Relaxed structures from a DFT study of interstitial H near the interface of SiO2 on Si(111)

They can include metastable forms and reference structures, such as a clean host or a free molecule. Learned potentials proposed many of the starting structures, and made any amorphous part.

A periodic cell (H13O170Si364, charge +1), relaxed in HSE06:
547
Lattice="11.5491 13.3358 0 -11.5491 13.3358 0 -0.2515 0.7446 30.4363" pbc="T T T"
Si -2.005 3.617 0.559
Si -3.948 13.543 0.644
Si -2.008 16.959 0.553
Si -0.107 0.281 0.699
Si 0.026 6.891 0.724
Si 3.753 6.931 0.735
Si -5.95 10.334 0.691
Si -1.968 10.257 0.667
Si 1.851 10.276 0.725
Si 5.601 10.335 0.69
Si 7.609 13.543 0.656
Si -0.108 13.618 0.694
Si 1.958 16.794 0.745
Si 0.026 20.239 0.734
Si 3.755 20.269 0.736
Si -1.965 23.597 0.677
Si 1.849 23.615 0.733
Si 1.956 3.453 0.752
Si -7.772 13.729 0.794
Si 3.781 13.73 0.788
Si -5.885 16.941 0.821
Si 5.679 16.937 0.831
Si -3.931 6.853 0.853
Si -3.933 20.192 0.852
Si -3.962 9.169 1.349
Si -0.089 2.506 1.446
Si 7.589 9.171 1.352
Si -9.699 12.522 1.446
Si 1.853 12.522 1.434
Si -3.91 15.806 1.378
Si -0.088 15.846 1.433
Si 7.65 15.801 1.404
Si 1.897 5.72 1.485
Si -1.938 5.801 1.484
Si -0.058 9.129 1.469
Si -7.798 9.153 1.523
Si 3.752 9.152 1.519
Si -5.878 12.524 1.506
Si -2.012 12.473 1.458
Si 5.674 12.525 1.506
Si 9.542 12.475 1.475
Si -1.938 19.141 1.481
Si 1.897 19.06 1.482
Si -0.058 22.475 1.494
Si -5.888 19.156 1.583
Si 5.662 19.155 1.584
Si -7.728 15.839 1.764
Si 3.824 15.841 1.754
Si -3.935 9.156 3.749
Si -0.078 2.493 3.821
Si -1.964 5.798 3.839
Si 1.872 5.771 3.848
Si -0.074 9.116 3.813
Si 7.615 9.16 3.751
Si -9.703 12.499 3.817
Si -2.011 12.475 3.81
Si 1.853 12.493 3.804
Si 9.547 12.482 3.829
Si -3.925 15.819 3.76
Si -0.079 15.839 3.807
Si 7.648 15.807 3.791
Si -1.966 19.14 3.835
Si 1.873 19.115 3.845
Si -0.073 22.479 3.841
Si 3.774 9.148 3.862
Si -7.776 9.152 3.866
Si -5.862 12.497 3.858
Si 5.693 12.497 3.858
Si -5.868 19.159 3.912
Si 5.685 19.158 3.914
Si 3.801 15.83 4.04
Si -7.76 15.823 4.051
Si -0.073 11.351 4.549
Si -3.908 4.697 4.601
Si -0.058 4.695 4.649
Si -2.017 8.039 4.59
Si 1.853 8.012 4.607
Si -5.837 8.06 4.632
Si 5.714 8.06 4.63
Si -7.789 11.383 4.635
Si -3.932 11.361 4.595
Si 3.766 11.38 4.627
Si 7.623 11.364 4.602
Si -2.011 14.714 4.551
Si 1.829 14.703 4.634
Si 9.558 14.704 4.614
Si -3.909 18.036 4.593
Si -0.058 18.038 4.64
Si -2.014 21.379 4.592
Si 1.85 21.354 4.612
Si -0.072 24.71 4.609
Si 3.779 4.721 4.728
Si -9.725 14.699 4.664
Si -5.806 14.701 4.673
Si 5.747 14.7 4.674
Si 3.778 18.061 4.727
Si -0.075 11.302 6.899
Si -2.057 14.743 6.902
Si -3.906 4.708 6.959
Si -0.063 4.702 6.996
Si -2.003 8.038 6.965
Si 1.854 8.021 6.962
Si -5.835 8.055 6.986
Si 5.713 8.053 6.985
Si -7.781 11.379 6.993
Si -3.926 11.358 6.956
Si 3.778 11.372 6.985
Si 7.633 11.363 6.963
Si -9.715 14.697 7.018
Si -5.821 14.699 7.018
Si 1.897 14.735 6.998
Si 5.738 14.701 7.017
Si 9.556 14.706 6.974
Si -3.914 18.046 6.954
Si -0.064 18.051 6.986
Si -2.006 21.379 6.962
Si 1.855 21.367 6.964
Si -0.076 24.71 6.966
Si 3.779 4.713 7.052
Si 3.788 18.057 7.052
Si -0.088 13.587 7.41
Si 1.853 10.246 7.744
Si -1.991 16.944 7.747
Si -0.089 0.246 7.79
Si -1.994 3.594 7.755
Si 1.85 3.589 7.793
Si -3.922 6.929 7.772
Si -0.071 6.932 7.759
Si 3.786 6.943 7.777
Si -5.849 10.272 7.774
Si -2.006 10.263 7.766
Si 5.71 10.27 7.773
Si -7.768 13.6 7.788
Si -3.907 13.565 7.773
Si 3.801 13.586 7.791
Si 7.65 13.575 7.775
Si -5.822 16.932 7.766
Si 5.73 16.934 7.767
Si 1.847 16.951 7.795
Si -3.921 20.266 7.769
Si -0.072 20.278 7.757
Si 3.784 20.286 7.779
Si -1.993 23.598 7.764
Si 1.839 23.588 7.751
H -0.406 13.423 8.965
Si -1.994 3.6 10.102
Si 1.852 3.592 10.136
Si -3.921 6.933 10.137
Si -0.06 6.929 10.118
Si 3.782 6.932 10.121
Si 1.823 10.225 10.1
Si -5.843 10.271 10.13
Si -1.985 10.26 10.138
Si 5.706 10.27 10.128
Si -3.916 13.586 10.128
Si 7.638 13.578 10.124
Si 11.454 13.581 10.145
Si -5.821 16.934 10.107
Si -2.015 16.941 10.097
Si 1.871 16.939 10.139
Si 5.741 16.936 10.108
Si -3.926 20.269 10.134
Si -0.06 20.274 10.115
Si 3.787 20.273 10.123
Si -1.992 23.602 10.13
Si 1.831 23.579 10.103
Si -7.77 13.601 10.153
Si 3.795 13.612 10.155
Si -0.094 13.586 10.52
Si -0.086 2.481 10.889
Si -1.983 5.825 10.888
Si 1.867 5.815 10.914
Si -7.781 9.16 10.881
Si -3.915 9.164 10.921
Si 3.771 9.156 10.879
Si 1.897 12.425 10.917
Si -9.708 12.459 10.885
Si -5.84 12.484 10.938
Si 5.718 12.482 10.939
Si -7.747 15.85 10.893
Si -3.909 15.805 10.897
Si 7.653 15.8 10.889
Si -0.087 15.889 10.924
Si 3.814 15.856 10.899
Si -5.854 19.144 10.913
Si 5.697 19.146 10.914
Si -1.983 19.169 10.885
Si 1.867 19.163 10.916
Si -3.912 22.499 10.917
Si -0.085 22.479 10.946
Si -0.087 9.131 10.956
Si -2.079 12.442 11.049
Si 9.534 12.475 10.964
Si -0.082 2.485 13.228
Si -1.966 5.83 13.233
Si 3.759 9.152 13.218
Si -9.721 12.443 13.228
Si -3.891 15.798 13.243
Si 7.665 15.796 13.235
Si -7.732 15.878 13.237
Si 3.823 15.88 13.243
Si -1.969 19.169 13.232
Si 3.761 22.49 13.218
Si 1.877 5.814 13.274
Si -0.101 9.126 13.332
Si -3.911 9.165 13.284
Si 1.838 12.438 13.264
Si -5.847 12.487 13.305
Si 5.708 12.488 13.303
Si 9.504 12.485 13.336
Si -0.082 15.829 13.267
Si -5.864 19.131 13.271
Si 5.689 19.13 13.272
Si 1.879 19.154 13.276
Si -3.911 22.503 13.277
Si -0.101 22.468 13.322
Si -2.069 12.472 13.406
Si -9.662 14.706 13.837
Si 1.895 14.709 13.846
Si -3.883 4.694 13.933
Si -5.856 8.043 13.948
Si 5.695 8.044 13.944
Si -3.886 18.034 13.934
Si -0.053 4.701 14.023
Si -7.785 11.358 14.024
Si 3.78 11.351 14.039
Si -5.835 14.738 14.029
Si 5.723 14.739 14.027
Si -0.053 18.053 14.036
Si -2.039 8.009 14.138
Si 1.868 8.031 14.055
Si -0.12 11.362 14.085
Si -1.984 14.726 14.134
Si 9.576 14.721 14.115
Si -2.037 21.35 14.132
Si 1.866 21.373 14.052
Si -0.119 24.707 14.069
Si -3.984 11.34 14.22
Si 7.592 11.354 14.186
Si -7.779 18.064 14.185
Si 3.771 18.067 14.187
Si -9.622 14.682 16.118
Si 1.929 14.682 16.127
Si -3.86 17.995 16.246
Si 7.691 17.994 16.245
Si -5.86 8.043 16.263
Si 5.689 8.042 16.259
Si -0.02 4.712 16.368
Si 1.877 8.036 16.406
Si -7.815 11.345 16.369
Si 3.738 11.343 16.381
Si -0.178 11.36 16.44
Si -5.837 14.749 16.371
Si 5.716 14.749 16.369
Si -0.021 18.053 16.379
Si 1.876 21.373 16.404
Si -0.178 24.699 16.426
Si -2.075 7.944 16.532
Si -1.948 14.746 16.522
Si 9.605 14.745 16.505
Si -2.075 21.283 16.526
Si -4.014 11.329 16.63
Si 7.544 11.333 16.605
Si -7.78 18.072 16.628
Si 3.771 18.073 16.63
Si -7.754 13.585 17.026
Si 3.801 13.586 17.029
Si 1.815 3.451 17.148
Si 1.766 10.273 17.099
Si -11.479 13.624 17.059
Si 0.07 13.624 17.064
Si 1.764 23.611 17.093
Si -1.933 3.68 17.233
Si -4.103 6.789 17.154
Si -0.039 6.925 17.171
Si -3.944 13.644 17.179
Si 7.613 13.643 17.169
Si 1.817 16.789 17.152
Si -5.751 16.982 17.155
Si -1.935 17.02 17.238
Si 5.8 16.981 17.155
Si -4.102 20.127 17.151
Si -0.041 20.268 17.174
Si 3.852 7.055 17.306
Si -6.001 10.154 17.28
Si -2.066 10.162 17.315
Si 5.559 10.154 17.275
Si 3.85 20.391 17.306
Si -2.063 23.503 17.306
H -7.811 13.62 18.504
H 3.742 13.625 18.507
O -10.997 13.796 18.634
O 0.554 13.797 18.637
O 1.526 2.994 18.722
O -4.643 6.468 18.701
O 1.652 10.305 18.728
O 1.527 16.332 18.726
O -4.64 19.807 18.699
O 1.653 23.639 18.723
O -4.125 13.866 18.801
O 7.432 13.862 18.791
O -5.41 17.221 18.759
O 6.138 17.218 18.759
O -1.819 3.916 18.868
O 4.137 7.451 18.905
O -6.316 9.85 18.887
O 5.248 9.849 18.884
O -1.821 17.255 18.872
O 4.132 20.783 18.906
O -2.007 9.951 18.959
O -2.011 23.293 18.951
Si 0.174 6.821 19.502
Si -10.347 14.969 19.543
Si 1.203 14.971 19.547
Si 0.17 20.164 19.506
Si -4.988 18.516 19.647
Si 6.561 18.513 19.648
H 1.216 5.839 19.873
Si -7.014 8.727 19.857
Si 4.543 8.73 19.854
H 1.215 19.185 19.876
O -1.287 6.273 20.037
O -1.289 19.612 20.042
O 0.612 8.283 20.105
O -3.568 11.68 20.09
O 7.978 11.681 20.093
O 0.602 21.627 20.108
Si -2.024 4.826 20.205
Si 1.619 9.561 20.153
Si -3.52 13.286 20.165
Si 8.031 13.287 20.159
Si -2.026 18.165 20.21
Si 1.615 22.901 20.15
O -2.009 13.798 20.345
O 9.542 13.797 20.344
O -9.003 14.435 20.259
O 2.546 14.437 20.262
Si -2.649 10.385 20.378
Si -2.648 23.723 20.373
O -3.616 4.916 20.453
O 3.147 9.197 20.521
O -3.618 18.255 20.455
O 3.139 22.527 20.524
O 0.132 1.904 20.714
O 0.13 15.24 20.715
O -6.236 18.716 20.669
O 5.315 18.711 20.673
O -3.562 22.583 21.049
O -6.016 8.492 21.131
O 5.537 8.495 21.131
O -3.567 9.247 21.052
O 1.115 10.645 21.224
O 1.117 23.991 21.219
O -1.496 10.722 21.433
O -4.349 13.804 21.411
O 7.199 13.814 21.399
Si -0.907 14.231 21.434
Si 10.642 14.232 21.434
O -1.493 24.059 21.425
O -1.414 4.159 21.52
O -6.783 14.722 21.546
O 4.767 14.726 21.547
O -1.417 17.494 21.524
Si -8.379 14.8 21.696
Si 3.171 14.802 21.698
O -0.152 12.9 21.935
O -0.155 26.238 21.941
Si -4.838 9.157 22.05
Si 6.717 9.158 22.049
Si -0.118 11.29 22.021
Si -0.118 24.628 22.019
O -8.83 16.295 22.132
O 2.718 16.297 22.133
Si -6.359 18.847 22.279
Si 5.191 18.844 22.283
Si -5.522 14.211 22.399
Si 6.031 14.215 22.395
O 1.389 6.82 22.59
O -5.246 10.617 22.611
O 6.31 10.618 22.613
O -1.526 15.116 22.646
O 10.022 15.119 22.645
O 1.39 20.162 22.593
O -4.911 6.089 22.679
O -4.912 19.427 22.677
O 3.941 6.44 22.759
O -8.905 13.775 22.842
O 2.646 13.777 22.843
O 3.941 19.774 22.761
Si -1.115 3.347 22.868
Si -1.116 16.679 22.869
H 0.606 7.221 22.966
H 0.611 20.57 22.969
O -6.428 17.439 23.067
O 5.121 17.438 23.074
O 0.426 3.436 23.241
O 0.425 16.769 23.242
O -5.971 12.972 23.298
O 5.586 12.974 23.294
O -4.437 8.397 23.442
O -4.957 15.338 23.388
O 6.599 15.34 23.385
O -4.431 21.733 23.44
Si 1.988 3.388 23.519
Si 1.987 16.725 23.52
O 0.01 24.169 23.547
Si 2.553 6.34 23.61
O 0.009 10.838 23.551
Si 2.553 19.678 23.612
Si -5.513 11.56 23.89
Si 6.041 11.563 23.889
Si -4.52 6.888 24.01
Si -4.518 20.224 24.008
O -1.857 4.014 24.121
O 2.449 4.806 24.068
Si -5.561 16.612 24.145
Si 5.993 16.609 24.148
O -1.858 17.343 24.124
O 2.445 18.144 24.07
Si -9.282 14.039 24.402
Si 2.269 14.041 24.403
O -3.125 6.322 24.634
O -3.123 19.656 24.63
O -10.798 13.595 24.674
O 0.752 13.597 24.673
O -9.206 15.628 24.651
O 2.344 15.63 24.653
O -6.734 11.047 24.805
O 4.818 11.052 24.803
O -4.329 17.394 24.802
O 7.223 17.394 24.805
O -4.222 11.745 24.862
O 7.33 11.749 24.865
H -1.691 13.098 24.887
H 9.857 13.104 24.89
O 2.37 7.146 25.012
Si 0.719 10.58 24.965
O 2.298 10.876 24.953
O 2.37 20.481 25.015
Si 0.715 23.914 24.964
O 2.295 24.211 24.956
Si -2.905 4.758 25.065
Si -2.907 18.092 25.062
O -5.742 19.964 25.057
O 5.804 19.963 25.057
O 0.58 9.019 25.299
O -8.244 13.244 25.349
O 0.579 22.353 25.3
O 3.305 13.246 25.35
O -6.531 16.199 25.365
O 5.026 16.189 25.369
Si -8.007 11.662 25.584
Si 3.544 11.663 25.583
Si -0.436 13.061 25.633
Si -0.437 26.398 25.635
O 0.009 11.547 26.046
O 0.003 24.881 26.043
Si 1.466 7.931 26.093
Si 1.467 21.269 26.097
Si -4.015 11.974 26.454
Si 7.532 11.975 26.458
O -2.455 4.641 26.614
O -2.459 17.977 26.612
Si -5.814 19.611 26.639
Si 5.731 19.609 26.639
O -4.029 13.539 26.841
O 7.509 13.539 26.85
O -2.615 11.292 26.902
O 8.933 11.3 26.911
Si -6.46 16.596 26.928
Si 5.091 16.593 26.93
O 0.337 7.125 26.955
O -0.578 13.965 26.952
O 10.974 13.963 26.956
O 5.793 18.049 27.034
O -5.754 18.05 27.034
O 0.341 20.466 26.965
O -4.515 7.03 27.172
O 2.461 8.58 27.195
O -7.79 11.452 27.177
O 3.759 11.451 27.176
O -4.511 20.368 27.172
O 2.464 21.921 27.195
O 4.365 6.806 27.273
O -5.188 11.26 27.271
O 6.359 11.252 27.268
O 4.362 20.141 27.274
O -7.909 16.658 27.61
O 3.638 16.657 27.604
O -5.626 15.47 27.716
O 5.922 15.473 27.729
O -0.612 3.148 27.808
O -0.921 9.366 27.801
O -3.059 15.742 27.818
O 8.49 15.742 27.811
O -0.612 16.485 27.803
O -0.921 22.708 27.799
Si -2.125 3.703 27.892
O -9.976 15.114 27.937
O 1.572 15.113 27.934
Si -2.125 17.041 27.89
Si -0.023 1.658 28.049
Si 3.755 8.082 28.025
O -6.667 9.234 28.03
O 4.876 9.233 28.036
Si -6.538 10.838 28.003
Si 5.01 10.836 28.004
Si -4.246 14.686 27.955
Si 7.302 14.688 27.963
Si -0.025 14.995 28.044
Si 3.757 21.421 28.024
O -2.083 7.046 28.092
Si -0.645 7.778 28.071
Si -2.24 10.267 28.09
O -2.079 20.387 28.098
Si -0.643 21.123 28.078
Si -2.239 23.608 28.096
Si -3.577 7.625 28.301
O -3.478 9.234 28.261
Si -3.575 20.964 28.303
O -3.477 22.573 28.265
Si -8.854 15.974 28.71
Si 2.694 15.974 28.705
O -2.323 4.42 29.338
O -2.318 17.763 29.332
O -4.246 14.071 29.447
O -0.451 1.081 29.496
O 0.007 7.595 29.531
O 3.382 7.681 29.533
O -2.077 11.097 29.462
O -6.485 11.35 29.525
O 5.066 11.353 29.524
O 7.312 14.079 29.457
O -0.452 14.419 29.491
O 0.006 20.952 29.54
O 3.386 21.023 29.533
O -2.072 24.433 29.471
O 1.995 3.814 29.599
O -8.034 14.916 29.635
O 3.515 14.917 29.63
O 1.995 17.152 29.593
O -4.259 7.22 29.69
H 1.621 10.987 29.671
O -4.26 20.558 29.69
H 1.613 24.32 29.679
H -6.31 17.709 29.78
H 5.269 17.698 29.788
